Relaxed surfaces of TmCuO2 (P63/mmc)

Miller indices refer to the conventional cell with roughly a = 3.4 Å, c = 11.4 Å. A slab's termination, or an adsorbate's site, needn't be the most stable one. Unless it was free, the lattice is the bulk crystal's, which may come from another functional.

A (10-10) slab (8 Cu, 16 O and 8 Tm atoms), relaxed in r2SCAN:
32
Lattice="3.4416 0 0 0 11.3295 0 0 0 26.2285" pbc="T T F"
O 0 6.694 7.758
Cu 0 8.497 7.785
O 0 10.3 7.758
Tm 1.721 5.88 8.69
Tm 1.721 11.115 8.69
O 0 1.026 9.606
O 0 4.639 9.606
Cu 0 2.832 9.682
O 1.721 6.677 10.682
Cu 1.721 8.497 10.673
O 1.721 10.317 10.682
Tm 0 0.093 11.623
Tm 0 5.572 11.623
O 1.721 1.025 12.661
Cu 1.721 2.832 12.669
O 1.721 4.639 12.661
O 0 6.69 13.567
Cu 0 8.497 13.56
O 0 10.304 13.567
Tm 1.721 5.758 14.606
Tm 1.721 11.237 14.606
O 0 1.012 15.547
O 0 4.653 15.547
Cu 0 2.832 15.555
Cu 1.721 8.497 16.547
O 1.721 6.691 16.623
O 1.721 10.303 16.623
Tm 0 0.215 17.539
Tm 0 5.45 17.539
Cu 1.721 2.832 18.443
O 1.721 1.029 18.47
O 1.721 4.635 18.47

A (10-12) slab (16 Cu, 32 O and 16 Tm atoms), relaxed in r2SCAN:
64
Lattice="6.8832 0 0 0 12.802 0 0 0 25.921" pbc="T T F"
O 0.004 9.046 7.978
O 3.454 10.527 8.462
O 1.719 3.575 8.76
O 5.165 3.571 8.759
Cu 2.294 11.963 8.877
Cu 4.605 11.966 8.912
Tm 0.001 2.367 9.133
Tm 3.441 2.399 9.138
Tm 1.641 9.011 9.194
Tm 5.243 9.007 9.185
O 1.688 0.835 9.345
O 5.195 0.844 9.379
Cu 1.69 5.247 9.44
Cu 5.193 5.244 9.436
O 5.176 6.949 10.072
O 1.707 6.954 10.075
O 3.442 9.025 10.65
O 6.881 9.118 10.631
O 0.017 2.243 11.264
O 3.424 2.241 11.263
Cu 3.46 10.673 11.351
Cu 6.861 10.712 11.41
Tm 3.444 7.112 11.534
Tm 1.721 0.795 11.59
Tm 5.162 0.856 11.633
Tm 6.881 7.119 11.563
O 3.457 12.328 12.065
O 6.868 12.354 12.099
Cu 0.012 3.838 12.168
Cu 3.429 3.826 12.19
O 1.715 7.666 12.904
O 5.169 7.675 12.886
O 0.006 5.448 13.017
O 3.435 5.439 13.035
Cu 5.175 9.287 13.731
O 1.736 0.76 13.822
Cu 1.708 9.276 13.753
O 5.147 0.786 13.856
Tm 0 12.318 14.331
Tm 3.442 12.258 14.288
Tm 1.723 5.995 14.358
Tm 5.16 6.001 14.387
Cu 1.743 2.401 14.511
Cu 5.144 2.44 14.57
O 1.704 10.871 14.657
O 5.18 10.872 14.658
O 1.723 3.996 15.29
O 5.162 4.088 15.271
O 0.014 6.16 15.846
O 3.428 6.164 15.849
Cu 0.031 7.867 16.481
Cu 3.411 7.87 16.485
O 3.409 12.27 16.542
O 0.032 12.279 16.576
Tm 0.08 4.103 16.727
Tm 3.361 4.106 16.736
Tm 1.72 10.747 16.788
Tm 5.163 10.714 16.783
Cu 3.999 1.148 17.009
Cu 6.31 1.151 17.044
O 0.002 9.539 17.161
O 3.439 9.543 17.162
O 5.15 2.587 17.459
O 1.717 4.068 17.943

A (0001) slab (4 Cu, 8 O and 4 Tm atoms), relaxed in r2SCAN:
16
Lattice="3.4416 0 0 0 5.961 0 0 0 26.6295" pbc="T T F"
Cu 1.721 0.637 8.607
O 0 1.62 9.29
O 1.721 4.837 9.534
Tm 1.721 2.79 10.329
Tm 0 5.721 10.668
O 0 3.642 11.446
O 1.721 0.886 11.567
Cu 0 3.746 13.26
Cu 1.721 0.766 13.37
O 0 3.866 15.063
O 1.721 0.661 15.184
Tm 1.721 2.74 15.962
Tm 0 5.771 16.301
O 0 1.856 17.096
O 1.721 4.601 17.339
Cu 0 3.618 18.022

A (20-23) slab (32 Cu, 64 O and 32 Tm atoms), relaxed in r2SCAN:
128
Lattice="6.8832 0 0 1.7208 24.3594 0 0 0 26.3898" pbc="T T F"
O 5.16 19.054 7.806
Tm 0.01 0.059 7.91
O 1.729 19.14 7.922
O 6.894 11.933 7.971
O 3.451 13.401 8.262
Tm 3.444 18.01 8.463
Tm 6.885 17.998 8.472
Cu 1.729 20.861 8.459
Cu 2.297 14.859 8.582
Cu 4.601 14.858 8.628
Cu 5.162 20.69 8.588
O 1.676 16.535 8.93
O 1.727 22.636 8.923
O 1.57 0.602 9.023
O 5.323 0.597 9.011
O 5.216 16.535 8.982
O 1.723 6.674 9.227
O 5.168 6.674 9.224
Tm 5.249 12.042 9.176
Tm 1.648 12.051 9.185
O 5.169 22.344 9.265
Cu 1.625 2.308 9.612
Cu 5.266 2.304 9.594
Tm 6.887 5.547 9.774
Tm 3.446 5.551 9.776
Cu 1.699 8.384 9.774
Cu 5.195 8.382 9.775
O 5.162 4.05 10.07
O 1.73 4.055 10.091
O 1.716 10.122 10.284
O 5.179 10.12 10.287
Tm 3.514 23.165 10.331
Tm 6.821 23.169 10.329
O 3.453 12.243 10.645
O 6.884 12.329 10.601
O 3.435 18.172 10.585
O 6.897 18.182 10.597
Cu 3.46 13.935 11.225
Tm 1.723 16.852 11.178
Tm 5.168 16.894 11.203
Cu 3.445 19.884 11.204
Cu 6.889 19.891 11.211
Cu 6.874 13.968 11.289
O 1.727 23.772 11.609
O 5.167 23.808 11.647
Tm 3.445 10.429 11.716
Tm 6.89 10.439 11.739
O 3.455 15.643 11.809
O 6.878 15.667 11.839
O 3.457 5.494 11.91
O 6.877 5.491 11.909
O 3.435 21.551 11.892
O 6.899 21.559 11.892
Cu 6.897 1.118 12.214
Cu 3.438 1.136 12.278
Tm 1.725 4.092 12.329
Tm 5.168 4.05 12.302
Cu 3.457 7.166 12.671
Cu 6.877 7.17 12.657
O 3.437 2.823 12.926
O 6.898 2.802 12.894
O 1.718 11.108 13.006
O 5.175 11.1 13.029
Tm 5.167 22.134 13.18
Tm 1.726 22.202 13.156
O 3.454 8.868 13.33
O 6.88 8.876 13.308
O 1.735 17.153 13.41
O 5.158 17.174 13.442
Cu 1.715 12.81 13.665
Cu 5.179 12.806 13.68
Tm 3.447 15.885 14.008
Tm 6.887 15.926 14.034
Cu 1.735 18.84 14.058
Cu 5.158 18.858 14.122
O 1.715 14.483 14.427
O 5.178 14.485 14.428
O 3.458 22.784 14.445
O 6.877 22.777 14.445
O 1.717 4.333 14.527
O 5.178 4.309 14.498
Tm 1.727 9.548 14.621
Tm 5.166 9.537 14.597
O 1.726 20.528 14.689
O 5.166 20.563 14.727
Cu 5.182 6.008 15.048
Cu 1.727 0.092 15.133
Cu 5.166 0.086 15.125
Tm 6.887 3.083 15.133
Cu 1.712 6.042 15.112
Tm 3.449 3.124 15.159
O 5.158 1.794 15.739
O 5.171 7.647 15.736
O 1.719 7.734 15.691
O 1.737 1.804 15.751
O 6.877 9.856 16.05
Tm 3.379 21.17 16.006
Tm 6.955 21.167 16.007
O 3.456 9.854 16.052
O 3.443 15.921 16.245
O 6.894 15.926 16.267
Cu 3.474 11.593 16.563
Cu 6.861 11.594 16.561
Tm 1.726 14.425 16.56
Tm 5.168 14.429 16.563
Cu 3.547 17.668 16.724
Cu 6.789 17.673 16.743
O 3.449 13.302 17.11
O 6.887 13.302 17.112
O 1.724 21.992 17.072
Tm 3.525 7.925 17.152
Tm 6.807 7.934 17.161
O 3.602 19.374 17.313
O 6.732 19.379 17.325
O 3.496 3.441 17.406
O 6.839 3.441 17.354
O 5.165 21.7 17.413
Cu 0.571 5.119 17.708
Cu 1.731 23.646 17.749
Cu 2.875 5.118 17.755
Tm 1.728 1.966 17.873
Tm 5.17 1.979 17.864
Cu 5.164 23.474 17.878
O 1.721 6.575 18.075
O 3.444 0.836 18.414
O 5.162 8.044 18.365
Tm 5.162 19.917 18.427
O 6.895 0.922 18.53

A (10-11) slab (16 Cu, 32 O and 16 Tm atoms), relaxed in r2SCAN:
64
Lattice="6.8832 0 0 1.7208 11.715 0 0 0 26.8297" pbc="T T F"
Tm 6.88 0.07 7.923
O 5.163 6.602 8.36
O 1.721 6.671 8.435
Cu 1.72 8.416 8.837
O 1.566 0.757 8.932
O 5.317 0.762 8.938
Cu 5.163 8.292 8.994
Tm 3.445 5.65 9.184
Tm 6.88 5.651 9.185
O 1.719 10.196 9.212
Cu 1.61 2.493 9.401
Cu 5.275 2.494 9.424
O 5.162 9.988 9.539
O 1.725 4.256 9.75
O 5.159 4.255 9.786
Tm 3.508 10.912 10.509
Tm 6.816 10.912 10.511
O 3.435 5.938 11.303
O 6.891 5.939 11.305
Cu 3.438 7.703 11.749
O 1.721 11.66 11.716
Cu 6.887 7.703 11.751
O 5.162 11.691 11.755
Tm 1.721 4.628 11.954
Tm 5.163 4.659 11.972
Cu 3.448 1.716 12.244
Cu 6.877 1.699 12.175
O 3.426 9.45 12.211
O 6.899 9.451 12.212
O 6.877 3.448 12.691
O 3.449 3.468 12.716
Tm 1.721 10.237 13.401
Tm 5.162 10.16 13.429
O 1.714 5.214 14.114
O 5.169 5.234 14.139
Cu 1.714 6.966 14.585
O 3.457 10.946 14.619
O 6.867 10.946 14.618
Cu 5.169 6.983 14.654
Tm 6.883 4.023 14.858
Tm 3.442 4.054 14.876
Cu 1.724 0.979 15.081
Cu 5.159 0.979 15.079
O 1.722 8.706 15.075
O 5.162 8.737 15.113
O 1.727 2.744 15.527
O 5.155 2.743 15.525
Tm 3.375 9.484 16.321
Tm 6.951 9.485 16.319
O 6.886 4.426 17.043
O 3.437 4.426 17.079
O 1.721 10.409 17.291
Cu 3.552 6.189 17.429
Cu 6.771 6.187 17.406
Tm 1.717 3.032 17.645
Tm 5.166 3.031 17.644
O 5.164 10.2 17.617
Cu 6.882 0.39 17.835
O 3.596 7.925 17.898
O 6.728 7.92 17.891
Cu 3.442 0.265 17.993
O 3.442 2.011 18.395
O 6.882 2.08 18.47
Tm 5.166 8.612 18.907

A (10-13) slab (10 Cu, 20 O and 10 Tm atoms), relaxed in r2SCAN with the first 14 atoms held:
40
Lattice="3.4416 0 0 1.7208 14.4329 0 0 0 26.9046" pbc="T T F"
Cu 1.721 10.501 11.503
O 1.721 5.016 12.236
O 3.442 0.323 12.329
Tm 3.442 13.34 12.477
O 1.721 11.924 12.626
O 3.442 7.232 12.719
Cu 3.442 1.746 13.452
Tm 3.442 5.2 13.647
Cu 3.442 8.655 13.842
O 3.442 3.169 14.575
O 3.442 12.909 14.669
Tm 1.721 11.494 14.817
O 3.442 10.078 14.965
O 1.721 5.385 15.059
O 3.34 4.007 7.942
O 3.34 1.283 8.042
Tm 1.618 2.656 8.076
O 1.993 10.463 8.51
Cu 3.447 5.531 8.825
Tm 3.677 9.333 9.21
Cu 2.6 11.993 9.381
O 3.541 7.116 9.716
Tm 3.324 0.564 9.994
O 1.609 2.01 10.168
O 3.293 13.506 10.249
O 1.895 8.983 10.64
Cu 1.663 3.471 11.248
Tm 1.798 6.952 11.153
Cu 3.278 14.367 15.636
Tm 1.685 3.325 15.967
Cu 1.75 6.736 16.29
O 1.456 1.362 16.677
Tm 3.526 9.6 17.039
O 1.859 11.105 17.111
O 1.815 8.272 17.235
O 3.333 3.377 17.528
Cu 3.393 5.243 17.498
Cu 2.516 12.697 17.907
Tm 3.148 1.008 18.035
O 3.091 14.269 18.742

A (21-30) slab (20 Cu, 40 O and 20 Tm atoms), relaxed in r2SCAN:
80
Lattice="9.1056 0 0 0 11.3295 0 0 0 26.1897" pbc="T T F"
O 0.717 6.692 7.7
Cu 0.713 8.497 7.735
O 0.717 10.302 7.7
Tm 2.539 5.711 8.223
Tm 2.539 11.283 8.223
O 4.318 1.048 8.445
O 4.318 4.616 8.445
Cu 4.276 2.832 8.494
O 6.53 6.717 8.919
O 6.53 10.277 8.919
Cu 6.564 8.497 8.974
Tm 8.462 5.971 9.217
Tm 8.462 11.023 9.217
O 1.256 1.014 9.519
O 1.256 4.65 9.519
Cu 1.331 2.832 9.576
O 3.224 6.682 9.945
O 3.224 10.312 9.945
Cu 3.189 8.497 9.986
Tm 5.25 0.099 10.161
Tm 5.25 5.566 10.161
O 7.245 1.028 10.59
Cu 7.269 2.832 10.641
O 7.245 4.637 10.59
O 0.047 6.688 11.105
Cu 0.053 8.497 11.117
O 0.047 10.306 11.105
Tm 1.972 0.097 11.456
Tm 1.972 5.567 11.456
O 3.928 1.026 11.808
Cu 3.908 2.832 11.799
O 3.928 4.639 11.808
O 5.87 6.671 12.115
Cu 5.876 8.497 12.079
O 5.87 10.324 12.115
Tm 7.768 0.059 12.551
Tm 7.768 5.606 12.551
O 0.65 1.027 12.947
O 0.65 4.638 12.947
Cu 0.656 2.832 12.958
O 2.602 6.692 13.243
Cu 2.596 8.497 13.231
O 2.602 10.302 13.243
Tm 4.59 5.724 13.639
Tm 4.59 11.271 13.639
O 6.488 1.006 14.075
Cu 6.482 2.832 14.111
O 6.488 4.659 14.075
O 8.429 6.69 14.381
Cu 8.449 8.497 14.39
O 8.429 10.304 14.381
Tm 1.28 5.762 14.734
Tm 1.28 11.232 14.734
O 3.205 1.023 15.085
Cu 3.199 2.832 15.073
O 3.205 4.642 15.085
Cu 5.089 8.497 15.548
O 5.113 6.693 15.599
O 5.113 10.302 15.599
Tm 7.107 5.764 16.029
Tm 7.107 11.23 16.029
O 0.028 1.018 16.245
Cu 0.063 2.832 16.204
O 0.028 4.647 16.245
Cu 1.921 8.497 16.614
O 1.996 6.679 16.671
O 1.996 10.315 16.671
Tm 3.896 0.306 16.973
Tm 3.896 5.358 16.973
Cu 5.794 2.832 17.215
O 5.827 1.052 17.271
O 5.827 4.612 17.271
O 8.039 6.713 17.745
Cu 8.081 8.497 17.696
O 8.039 10.281 17.745
Tm 0.713 0.046 17.967
Tm 0.713 5.619 17.967
O 2.535 1.028 18.49
Cu 2.539 2.832 18.455
O 2.535 4.637 18.49
